Relaxed structures: Ni3Be on amorphous ZrO2

The learned potential PET-MAD made the oxide and the electrode by melting and quenching. DFT then relaxed the atoms toward forces of 0.1 eV/Å.

A periodic stack of oxide and electrode (Be30Ni89O84Zr42), relaxed in r2SCAN:
245
Lattice="10.5 0 0 0 10.5 0 0 0 25.3024" pbc="T T T"
Zr 7.594 5.193 0.028
O 8.438 2.891 0.078
Zr 6.559 1.717 0.171
Zr 4.111 6.372 0.171
O 8.005 10.481 0.322
Zr 3.924 9.803 0.402
O 2.535 5.481 0.735
O 10.282 1.284 1.145
O 8.323 7.164 1.064
O 0.054 3.915 1.167
O 3.404 8.027 1.339
O 10.331 9.039 1.403
O 4.939 0.99 1.469
O 2.511 0.198 1.602
O 5.753 8.956 1.627
O 2.54 3.156 1.781
O 5.245 6.085 1.893
O 0.291 6.55 1.898
O 7.791 4.503 1.953
O 7.272 1.702 2.197
Zr 9.059 2.769 2.183
Zr 1.546 4.82 2.372
Zr 0.704 0.064 2.585
Zr 3.487 1.836 2.74
Zr 9.328 7.675 2.922
Zr 6.477 10.414 2.989
Zr 6.295 4.922 3.221
Zr 4.272 7.586 3.159
O 8.208 9.4 3.218
O 2.878 6.101 3.461
O 4.894 3.429 3.612
O 10.107 3.908 3.643
O 9.834 1.319 3.663
O 1.912 1.15 3.933
O 7.755 6.468 3.875
O 0.146 9.192 4.094
O 4.814 0.803 4.16
O 5.641 8.769 4.32
O 2.113 3.773 4.367
O 3.01 8.712 4.458
O 7.397 3.745 4.578
O 5.212 6.128 4.641
O 10.311 6.675 4.621
O 7.335 0.807 4.809
Zr 0.587 2.477 4.927
Zr 9.017 5.119 5.044
Zr 5.932 2.353 5.202
Zr 3.511 4.91 5.206
Zr 9.034 10.318 5.154
Zr 1.345 7.913 5.41
Zr 6.653 7.334 5.75
Zr 4.355 9.825 5.748
O 8.159 8.614 5.84
O 2.477 6.377 6.106
O 10.255 1.107 6.25
O 10.083 3.873 6.219
O 4.751 3.63 6.262
O 7.731 5.754 6.467
O 5.389 0.909 6.643
O 5.223 8.308 6.892
Ni 2.349 9.834 7.447
Ni 1.458 1.468 7.522
Be 9.732 3.547 7.623
Ni 0.311 8.942 7.583
Ni 3.51 3.442 7.695
Ni 8.517 8.546 7.718
Ni 2.601 5.992 7.916
Ni 9.375 0.506 7.99
Ni 6.657 1.054 8.042
Ni 4.095 1.069 8.081
Ni 7.864 5.84 8.349
Ni 1.361 3.981 8.387
Ni 4.002 8.563 8.439
Ni 6.309 7.972 8.561
Ni 10.128 6.961 8.724
Ni 8.101 2.796 8.897
Be 0.718 0.127 9.198
Be 2.425 2.244 9.245
Ni 10.4 2.333 9.234
Be 7.713 9.917 9.187
Ni 5.464 2.933 9.307
Ni 1.779 8.183 9.297
Ni 9.684 4.684 9.489
Be 3.122 4.434 9.626
Ni 5.521 9.982 9.639
Ni 2.848 0.053 9.678
Ni 9.705 9.113 9.736
Ni 3.811 6.629 9.837
Ni 1.384 5.851 9.887
Be 6.14 6.282 9.872
Ni 8.1 7.374 10.12
Ni 7.008 1.286 10.293
Be 4.696 1.207 10.421
Ni 7.265 4.42 10.351
Ni 9.373 0.809 10.637
Ni 1.032 3.681 10.758
Ni 4.954 4.741 10.75
Ni 3.728 8.808 10.9
Ni 1.259 1.349 10.978
Be 9.056 3.08 11.021
Ni 3.441 2.753 11.084
Ni 0.073 7.385 11.137
Ni 5.981 8.164 11.091
Ni 1.111 9.547 11.167
Be 2.253 7.218 11.342
Ni 7.786 9.664 11.329
Ni 9.009 5.558 11.614
Ni 5.775 2.679 11.77
Ni 3.271 0.407 12.041
Ni 2.833 4.883 11.952
Be 0.723 5.464 11.977
Ni 5.833 0.076 12.065
Ni 6.693 6.176 12.113
Ni 4.277 6.757 12.222
Be 7.749 1.502 12.29
Ni 8.705 7.775 12.406
Be 10.163 1.706 12.564
Ni 7.654 3.942 12.73
Ni 9.648 9.999 12.652
Ni 1.825 2.736 12.777
Be 5.316 4.606 12.791
Ni 10.097 3.851 12.902
Ni 2.412 8.823 12.891
Be 0.324 8.237 13.243
Ni 4.714 8.843 13.155
Ni 1.286 0.458 13.303
Be 4.68 1.344 13.252
Ni 1.894 6.611 13.408
Ni 3.899 3.21 13.61
Ni 6.919 8.492 13.658
Ni 10.163 6.156 13.823
Be 8.008 6.291 13.815
Be 1.514 4.54 13.998
Be 7.928 10.445 13.954
Ni 8.666 2.201 14.092
Ni 6.302 2.483 14.168
Ni 3.816 5.437 14.186
Be 5.424 6.922 14.155
Be 3.473 10.179 14.255
Ni 5.875 0.009 14.565
Ni 6.385 4.989 14.557
Be 2.482 1.609 14.735
Ni 0.568 2.603 14.698
Ni 9.136 8.459 14.684
Ni 8.785 4.453 14.848
Ni 9.889 0.395 14.874
Ni 3.173 7.815 14.886
Ni 1.261 9.377 14.967
Ni 4.424 1.599 15.408
Be 4.897 3.803 15.587
Be 2.294 5.903 15.593
Ni 7.095 7.058 15.705
Ni 5.145 8.581 15.666
Ni 2.653 3.614 15.795
Be 9.174 6.372 15.805
Ni 0.68 7.277 15.783
Be 7.454 3.242 15.947
Be 7.294 9.313 15.944
Ni 7.607 1.058 15.991
Ni 0.339 4.737 16.096
Ni 3.175 10.041 16.293
Ni 1.123 0.977 16.419
Ni 9.606 2.515 16.388
Ni 4.456 6.199 16.357
Ni 6.372 4.973 16.873
Ni 5.539 0.047 17.007
Ni 9.012 8.322 16.983
Ni 5.924 2.421 17.125
Ni 9.394 0.207 17.199
Ni 2.794 7.784 17.171
Ni 0.754 9.239 17.2
Ni 8.745 4.574 17.311
Ni 3.277 1.657 17.376
Be 5.962 7.748 17.416
Be 1.258 2.988 17.496
Ni 4.128 3.953 17.639
Ni 2.097 5.332 17.592
Be 10.34 6.521 17.63
Be 8.252 2.193 17.906
O 7.326 5.326 18.461
O 5.902 7.585 18.909
O 5.71 10.387 18.917
O 0.662 9.205 19.043
O 2.897 0.781 19.059
O 1.114 2.816 19.11
O 3.176 8.034 19.123
Zr 4.25 6.222 19.202
O 10.084 6.641 19.182
Zr 7.698 10.411 19.151
Zr 6.676 3.681 19.448
O 7.954 2.031 19.454
Zr 0.14 4.614 19.512
O 2.087 5.615 19.492
O 4.595 4.122 19.553
Zr 0.837 0.556 19.772
Zr 7.634 6.777 19.862
Zr 4.055 9.759 19.915
O 8.29 8.666 19.994
Zr 3.257 2.555 20.101
Zr 1.292 7.642 20.137
O 8.629 4.634 20.444
O 9.527 0.424 20.628
O 5.793 6.157 20.912
O 2.162 9.601 21.043
O 4.308 1.067 21.209
O 7.094 0.11 21.319
O 1.68 1.776 21.313
O 6.498 3.056 21.369
O 0.531 5.18 21.539
O 2.824 7 21.613
O 4.804 8.91 21.643
Zr 8.264 1.772 21.808
O 0.208 8.223 21.843
O 3.508 3.583 21.94
O 8.15 6.953 21.875
Zr 8.809 9.04 22.056
Zr 9.082 5.184 22.407
Zr 2.311 5.257 22.641
Zr 5.5 0.164 22.719
Zr 5.569 7.213 22.679
O 9.453 3.154 22.775
Zr 2.268 8.608 22.934
O 9.136 0.275 23.102
Zr 2.557 1.851 23.13
Zr 5.494 3.655 23.086
O 6.848 8.808 23.157
O 7.236 4.825 23.264
O 6.896 1.72 23.398
O 4.362 5.486 23.466
O 3.239 10.38 23.658
O 1.696 3.686 23.829
O 4.503 2.045 23.856
O 1.569 6.67 23.889
O 0.857 1.296 24.142
O 4.042 8.016 24.099
O 9.142 8.421 24.252
O 9.537 5.493 24.446
O 1.117 9.035 24.561
Zr 10.441 3.048 24.689
O 6.277 6.77 24.725
O 5.673 10.29 24.732
Zr 10.007 10.342 24.906
O 5.966 3.77 25.218
Zr 0.106 7.257 25.286
Zr 7.213 8.659 25.274

A periodic stack of oxide and electrode (Be30Ni89O84Zr42), relaxed in r2SCAN:
245
Lattice="10.5 0 0 0 10.5 0 0 0 25.4089" pbc="T T T"
Zr 4.429 0.917 0.058
Zr 1.747 8.209 0.125
Zr 9.302 0.48 0.295
Zr 1.722 2.918 0.282
Zr 9.596 5.997 0.535
Zr 7.056 3.128 0.596
O 2.894 4.492 0.731
O 0.522 9.732 0.85
O 3.104 9.615 0.968
O 3.143 6.963 1.189
O 5.865 7.211 1.2
O 5.678 9.823 1.213
O 0.242 1.766 1.337
O 0.416 4.363 1.252
O 2.886 1.658 1.386
O 5.565 4.514 1.621
O 8.33 4.522 1.589
O 0.571 7.068 1.557
O 5.606 1.898 1.704
O 8.175 1.788 1.837
O 8.391 9.725 1.809
O 8.598 6.975 2.078
Zr 1.666 0.284 2.265
Zr 1.862 5.569 2.264
Zr 4.349 8.445 2.251
Zr 6.819 0.339 2.661
Zr 6.877 6.005 2.658
Zr 9.791 3.014 2.812
Zr 5.056 3.245 3.302
O 3.17 4.401 3.431
Zr 9.034 8.473 3.407
O 2.785 9.516 3.464
O 5.008 6.872 3.581
O 1.074 1.99 3.704
O 5.306 9.601 3.691
O 3.67 1.764 3.832
O 0.113 4.63 3.795
O 0.186 9.824 3.823
O 2.246 6.865 3.876
O 6.712 4.41 3.988
O 6.267 1.658 4.191
O 7.513 7.275 4.223
O 7.727 9.818 4.363
O 9.021 1.996 4.455
O 10.25 7.434 4.806
Zr 1.575 8.474 4.978
Zr 3.947 0.176 5.09
Zr 2.529 3.063 5.113
Zr 3.726 6.014 5.106
Zr 0.089 1.007 5.347
O 4.58 4.063 5.345
Zr 6.079 8.285 5.258
O 3.807 8.285 5.549
Zr 10.37 5.561 5.613
O 1.921 10.44 5.671
Zr 7.345 0.935 5.802
O 2.004 4.969 5.795
O 5.661 6.346 6.039
Zr 6.582 4.424 6.122
O 8.558 4.871 6.119
O 5.66 10.246 6.208
O 3.641 1.845 6.287
O 0.857 2.623 6.306
O 9.15 0.257 6.556
O 6.83 2.571 6.787
Ni 1.717 6.141 7.318
Ni 3.294 7.945 7.408
Be 5.842 6.758 7.522
Ni 2.231 10.282 7.568
Ni 7.008 8.573 7.825
Ni 0.947 8.238 7.947
Ni 0.486 4.053 8.011
Ni 4.712 10.033 7.993
Be 8.914 10.315 8.006
Ni 1.239 1.855 8.074
Ni 3.7 2.022 8.11
Ni 8.611 4.713 8.109
Be 8.022 6.844 8.332
Ni 7.21 1.854 8.537
Ni 3.943 5.827 8.5
Ni 10.213 6.381 8.852
Be 9.301 2.58 8.99
Ni 4.998 7.92 9.074
Ni 6.299 5.495 9.203
Ni 9.123 8.579 9.25
Be 2.614 9.059 9.33
Ni 0.522 10.228 9.289
Be 5.131 1.065 9.42
Ni 5.311 3.227 9.437
Ni 6.774 10.094 9.493
Ni 1.817 5.346 9.555
Ni 2.632 0.778 9.746
Ni 8.888 0.695 10.004
Ni 2.684 3.21 10.079
Ni 7.607 3.692 10.138
Ni 10.031 4.295 10.072
Ni 0.539 2.009 10.214
Be 8.335 5.737 10.176
Ni 7.03 7.67 10.212
Ni 0.832 7.96 10.314
Ni 3.123 7.193 10.402
Ni 4.386 9.8 10.415
Ni 4.323 4.918 10.595
Ni 6.737 1.603 10.825
Be 5.235 6.801 10.964
Be 8.005 9.345 11.124
Ni 4.304 1.703 11.306
Be 9.189 2.56 11.296
Ni 10.042 9.544 11.318
Ni 0.482 5.972 11.433
Ni 9.024 7.294 11.474
Be 2.502 5.383 11.602
Ni 2.113 9.765 11.586
Be 2.249 1.697 11.846
Be 5.499 3.483 11.789
Ni 0.89 3.645 11.912
Ni 6.733 5.416 11.85
Ni 6.15 9.903 11.96
Ni 0.249 0.996 12.277
Ni 9.115 4.831 12.256
Ni 4.196 8.298 12.259
Ni 8.275 0.725 12.444
Ni 7.452 3.153 12.517
Ni 3.348 3.661 12.516
Be 4 0.038 12.622
Ni 1.985 7.422 12.582
Ni 6.471 7.721 12.623
Ni 4.368 5.84 12.801
Ni 5.906 1.401 13.079
Ni 8.592 8.872 13.196
Ni 9.681 2.724 13.441
Be 8.05 6.472 13.438
Ni 0.481 9.142 13.37
Ni 10.221 6.875 13.538
Ni 1.786 5.269 13.639
Be 3.966 2.048 13.694
Ni 1.654 2.581 13.846
Be 1.536 0.483 13.851
Ni 2.795 9.252 13.896
Ni 5.574 3.655 14.179
Ni 5.139 9.396 14.211
Be 7.157 10.282 14.191
Be 7.721 1.92 14.287
Ni 9.652 0.415 14.461
Ni 7.845 4.382 14.473
Ni 10.14 4.757 14.541
Ni 6.013 6.135 14.452
Ni 3.518 7.144 14.619
Ni 7.141 8.155 14.92
Ni 3.288 3.786 15.029
Be 1.302 7.451 14.951
Be 9.657 8.713 15.074
Ni 3.193 0.805 15.24
Ni 5.632 1.289 15.401
Ni 8.8 6.628 15.524
Ni 1.308 9.61 15.636
Ni 9.283 2.574 15.704
Be 1.158 3.725 15.666
Be 2.333 5.607 15.654
Ni 0.902 1.509 15.877
Be 5.171 7.668 15.878
Ni 7.894 0.635 16.125
Be 7.096 2.874 16.088
Be 6.487 4.925 16.149
Ni 4.416 5.555 16.227
Ni 3.631 9.185 16.165
Ni 6.068 9.663 16.422
Ni 0.398 5.691 16.59
Be 2.762 2.4 16.663
Ni 4.904 3.197 16.731
Ni 8.727 4.609 16.693
Ni 0.056 8.026 16.818
Ni 9.972 10.377 16.829
Ni 2.451 7.279 16.937
Ni 8.26 8.784 16.854
Ni 6.697 6.888 17.2
Be 2.013 0.271 17.297
Ni 4.325 0.648 17.398
Ni 2.445 4.365 17.426
Ni 0.14 3.248 17.474
Be 8.925 6.721 17.642
Ni 6.449 1.572 17.741
Ni 6.882 3.976 18.02
Be 4.735 4.737 18.207
O 1.852 0.318 18.837
O 2.301 7.354 18.872
Zr 6.623 9.389 18.939
O 9.512 6.716 19.022
O 6.318 7.408 19.181
O 4.574 10.084 19.17
O 1.594 4.415 19.292
O 9.933 2.682 19.376
O 6.863 0.931 19.525
Zr 1.447 2.171 19.498
O 7.987 4.39 19.587
O 4.574 5.232 19.645
Zr 10.075 4.858 19.739
Zr 2.783 9.125 19.705
Zr 6.549 5.724 20.172
Zr 2.79 5.914 20.257
Zr 7.962 2.433 20.377
O 8.148 9.157 20.37
O 3.188 2.452 20.467
Zr 4.872 1.206 20.594
Zr 9.774 8.001 20.611
O 0.911 9.207 20.639
O 6.005 2.952 20.801
O 0.654 6.4 21.051
O 3.619 7.632 21.121
O 8.408 6.452 21.406
O 3.179 10.213 21.532
O 10.167 4.029 21.61
O 5.843 10.087 21.614
O 1.073 1.648 21.737
O 8.738 1.093 21.782
O 2.428 4.811 21.988
O 6.017 5.43 22.096
O 7.856 3.334 22.425
Zr 7.816 9.822 22.366
O 4.542 1.911 22.497
Zr 2.731 2.816 22.542
O 9.717 8.918 22.508
Zr 1.047 10.148 22.491
Zr 4.393 8.815 22.656
Zr 5.844 3.442 22.909
Zr 0.642 5.42 22.876
O 6.69 8.113 22.992
Zr 9.664 2.535 23.079
Zr 7.635 6.096 23.238
O 2.227 8.969 23.651
O 1.013 3.503 23.815
O 4.091 4.205 23.814
O 10.444 0.698 23.954
O 9.339 5.11 23.968
O 4.979 9.927 24.233
O 2.805 1.69 24.335
O 4.673 7.268 24.256
O 0.832 6.659 24.473
O 7.846 10.063 24.487
O 5.898 2.151 24.634
O 6.548 4.759 24.593
O 8.699 2.373 24.867
O 8.101 7.166 24.949
Zr 6.488 8.525 25.083
Zr 4.56 5.513 25.299

A periodic stack of oxide and electrode (Be30Ni89O84Zr42), relaxed in r2SCAN:
245
Lattice="10.5 0 0 0 10.5 0 0 0 25.6963" pbc="T T T"
Zr 6.519 5.472 0.01
Zr 6.409 8.605 0.241
Zr 7.69 1.846 0.347
Zr 3.85 0.081 0.403
Zr 3.609 3.421 0.721
O 6.807 0.12 0.934
O 7.377 3.853 0.92
O 10.101 4.978 1.248
O 9.645 2.437 1.255
O 1.732 2.748 1.28
O 5.853 6.766 1.377
Zr 9.516 6.95 1.43
O 4.689 9.008 1.384
O 2.056 10.409 1.382
O 8.012 8.464 1.597
O 4.431 1.666 1.74
O 2.308 7.55 1.748
O 10.266 10.471 2.018
O 3.905 4.9 2.107
Zr 8.652 3.812 2.549
Zr 4.114 7.234 2.477
O 7.563 1.826 2.589
Zr 8.217 10.203 2.587
Zr 0.895 1.757 2.777
O 8.218 5.888 2.751
Zr 1.419 8.929 2.927
O 10.266 7.822 3.017
Zr 5.506 1.36 3.539
O 10.262 3.144 3.701
O 3.401 8.761 3.741
O 6.471 10.036 3.702
O 2.455 2.878 3.971
O 1.421 0.271 4.112
O 5.487 3.33 4.051
Zr 3.707 4.521 4.119
O 2.314 5.979 4.21
O 4.932 6.349 4.316
O 9.002 10.33 4.498
O 8.059 4.056 4.564
Zr 8.015 6.164 4.728
O 3.99 0.915 4.965
O 7.194 7.876 5.337
O 1.155 8.548 5.264
O 6.612 1.399 5.422
O 9.855 5.89 5.519
Zr 3.333 9.546 5.567
Zr 9.95 3.621 5.702
Zr 7.23 9.964 5.716
Zr 2.466 2.159 5.941
Zr 1.449 6.538 5.868
Zr 0.103 10.255 5.857
O 0.342 1.81 5.959
Zr 6.403 3.307 5.982
O 1.401 4.248 6.123
O 4.094 3.704 6.198
O 6.611 5.427 6.152
Zr 5.386 7.14 6.271
O 5.281 9.292 6.319
O 3.327 7.463 6.363
O 2.092 0.172 6.72
O 8.359 3.004 6.769
O 8.937 9.578 6.851
Ni 9.675 6.062 7.47
Be 3.824 3.902 7.755
Ni 1.344 4.741 7.984
Ni 6.9 5.253 8.068
Ni 3.215 6.627 8.149
Be 8.128 2.963 8.237
Ni 9.745 8.527 8.266
Ni 5.496 9.844 8.261
Ni 8.362 0.046 8.354
Ni 2.869 0.208 8.47
Be 4.361 1.761 8.461
Ni 2.076 2.547 8.707
Be 6.617 1.218 8.818
Ni 0.88 6.941 8.896
Ni 5.742 7.353 8.904
Ni 5.952 3.197 8.963
Be 3.838 8.587 9.003
Be 10.436 0.745 9.061
Ni 8.29 6.769 9.134
Ni 10.391 3.159 9.218
Ni 4.75 5.214 9.227
Be 7.375 8.796 9.193
Be 10.046 5.246 9.501
Ni 1.08 9.399 9.614
Ni 8.65 1.77 9.886
Ni 7.981 4.156 10.018
Ni 2.486 5.219 10.006
Ni 3.84 3.166 10.117
Ni 4.92 0.848 10.245
Be 6.638 5.933 10.276
Be 9.913 7.725 10.29
Ni 2.563 7.519 10.354
Ni 7.202 0.001 10.536
Be 2.639 1.338 10.479
Ni 5.349 8.984 10.61
Ni 3.131 9.78 10.642
Ni 9.453 9.832 10.697
Be 1.514 3.486 10.85
Ni 0.377 1.508 10.973
Be 6.684 2.252 11.025
Be 8.676 5.939 11.123
Ni 4.662 6.615 11.136
Ni 7.63 7.953 11.175
Ni 5.685 4.221 11.27
Ni 0.462 6.072 11.317
Ni 9.855 3.825 11.486
Ni 0.986 8.43 11.877
Be 1.685 0.029 12.044
Ni 8.523 1.523 12.13
Ni 4.703 2.191 12.198
Ni 3.508 4.317 12.235
Be 3.561 8.294 12.217
Be 5.973 0.318 12.272
Be 9.46 8.015 12.358
Ni 2.297 2.195 12.46
Ni 7.753 3.957 12.48
Ni 6.754 6.049 12.463
Ni 2.476 6.414 12.498
Ni 5.768 8.213 12.716
Ni 7.932 9.757 12.784
Ni 3.829 10.427 12.847
Ni 10.23 10.37 12.926
Ni 1.135 4.414 13.016
Ni 9.285 5.829 13.098
Ni 0.026 2.185 13.267
Ni 4.605 6.295 13.481
Ni 6.71 2.25 13.583
Be 5.417 4.175 13.576
Be 0.701 6.752 13.659
Ni 7.856 7.592 13.868
Ni 2.085 8.805 13.938
Ni 1.622 0.679 14.181
Be 5.077 1.171 14.231
Be 4.252 8.62 14.239
Ni 6.061 9.864 14.241
Ni 3.687 2.646 14.343
Ni 9.44 3.918 14.273
Ni 8.604 1.12 14.411
Be 3.043 4.767 14.355
Ni 10.077 8.561 14.376
Be 2.843 6.871 14.621
Be 1.568 2.951 14.65
Ni 7.292 5.222 14.72
Be 5.973 7.427 14.954
Ni 3.598 10.47 15.229
Ni 8.041 9.486 15.315
Be 10.264 0.125 15.363
Be 7.886 2.958 15.441
Ni 0.912 4.865 15.419
Ni 9.554 6.357 15.373
Ni 5.73 3.308 15.685
Ni 4.854 5.529 15.66
Ni 1.105 7.441 15.824
Ni 6.584 1.08 15.867
Ni 10.239 2.341 15.851
Ni 1.487 9.687 16.201
Ni 2.058 1.564 16.295
Ni 7.73 7.257 16.343
Ni 3.446 8.179 16.27
Be 4.363 1.676 16.41
Ni 3.271 3.709 16.428
Ni 5.373 9.534 16.452
Ni 2.669 5.916 16.585
Ni 9.153 4.394 16.651
Ni 9.758 8.865 16.771
Ni 8.671 0.688 16.851
Ni 6.762 5.064 17.131
Ni 5.571 7.328 17.127
Ni 1.048 3.518 17.507
Ni 0.331 5.954 17.456
Ni 7.379 9.302 17.549
Ni 7.486 2.685 17.576
Ni 3.359 10.322 17.599
Ni 0.351 0.702 17.71
Ni 5.641 0.879 18.034
Ni 5.146 3.295 18.004
Ni 4.448 5.551 18.015
Be 8.58 6.043 18.07
Ni 3.044 2.133 18.266
Zr 2.523 7.604 18.871
O 0.636 6.909 19.067
O 3.233 9.466 19.293
O 1.243 3.96 19.391
O 7.438 9.107 19.406
O 8.338 2.72 19.463
Zr 7.746 0.62 19.619
O 10.083 0.619 19.554
O 3.545 6.056 19.606
O 8.574 6.119 19.598
O 5.09 3.694 19.917
Zr 6.97 4.314 19.908
O 5.779 0.735 20
Zr 10.327 2.784 20.114
O 2.817 2.103 20.167
Zr 3.871 0.429 20.528
Zr 3.091 4.153 20.541
Zr 7.59 7.614 20.654
O 6.348 5.956 20.951
Zr 0.054 6.559 20.957
O 1.506 8.392 20.967
O 9.464 8.422 21.078
O 9.738 4.417 21.219
Zr 0.166 10.042 21.178
O 1.778 5.612 21.385
O 7.834 0.259 21.796
O 2.027 0.194 21.902
O 10.245 1.661 21.89
O 7.238 3.316 21.897
O 4.216 9.428 22.027
O 6.344 8.195 22.118
O 4.574 1.501 22.428
O 4.346 4.598 22.406
O 8.759 6.531 22.441
O 2.128 3.394 22.466
Zr 5.373 6.445 22.757
Zr 2.452 8.694 22.843
Zr 6.014 10.109 22.927
Zr 8.703 4.52 22.958
Zr 5.62 3.119 23.193
O 0.794 7.262 23.176
Zr 2.362 1.65 23.326
O 3.415 6.965 23.253
O 10.226 9.834 23.293
Zr 8.925 1.069 23.352
Zr 1.971 5.404 23.381
O 6.773 5.024 23.622
O 0.036 4.865 23.944
Zr 9.278 7.933 23.902
O 6.83 1.498 24.061
O 7.634 9.134 24.135
O 8.899 2.977 24.382
O 2.318 9.919 24.522
O 0.776 1.682 24.595
O 5.704 7.097 24.615
O 5.11 9.812 24.657
O 3.61 1.832 24.927
O 5.155 3.951 25.151
O 2.277 4.389 25.151
O 9.075 0.501 25.338
O 8.311 6.61 25.323
Zr 0.282 3.579 25.587
Zr 0.475 10.29 25.633
O 10.355 8.321 25.663
